CuZnAlSb2 (Pmmm)

This crystal was modelled from CuPbAlAs2 (Pmmm; itself a randomly generated crystal) by replacing Pb by Zn, then replacing As by Sb.

PBE: plane-wave DFT (Quantum ESPRESSO), gave the structure
LDA: plane-wave DFT (our DFT code), relaxed for itself

Computing times, on virtual CPUs of a shared Intel Xeon (Granite Rapids) server
Method | k-points | One run
PBE (Quantum ESPRESSO) | 9×9×5 | not given
LDA (our DFT code) | 9×9×5 | 16 s on 1 CPU
r2SCAN (our DFT code) | 9×9×5 | 72 s on 1 CPU
One run is the wall time to compute the 5-atom cell from scratch, at fixed geometry with those k-points, plus any analysis of its bands, orbitals and charges, which differs between methods.

The cell's proportions changed by 46% as it relaxed. A machine-learned potential finds that this structure, once disturbed, distorts and gains at least 126 meV per atom. The density of states is a broadened average over interpolated bands, and can be 20% or more from the value at the Fermi level itself.

Formation energy (eV/atom): PBE gives 0.227, LDA gives 0.235
Volume per atom (Å³): PBE gives 21.77, LDA gives 20.25
Density of states at E_F (states/eV per atom): PBE gives 0.44, LDA gives 0.39

It has no band gap in PBE. The machine-learned potential MACE-MPA-0 has no result, as it relaxes the crystal to another structure.

At 0 K, local-orbital PBE+D3(BJ) in the program CP2K finds it unstable, with imaginary vibration at the zone centre (down to 108i cm⁻¹). In PBE it is unstable against its elements.

The crystal is orthorhombic (Pmmm). Its primitive cell in extended XYZ format, in Å:
5
Lattice="4.0206 0 0 0 3.1747 0 0 0 8.5262" pbc="T T T"
Al 2.01 1.587 0
Cu 2.01 1.587 4.263
Sb 0 1.587 1.922
Sb 0 1.587 6.604
Zn 0 0 4.263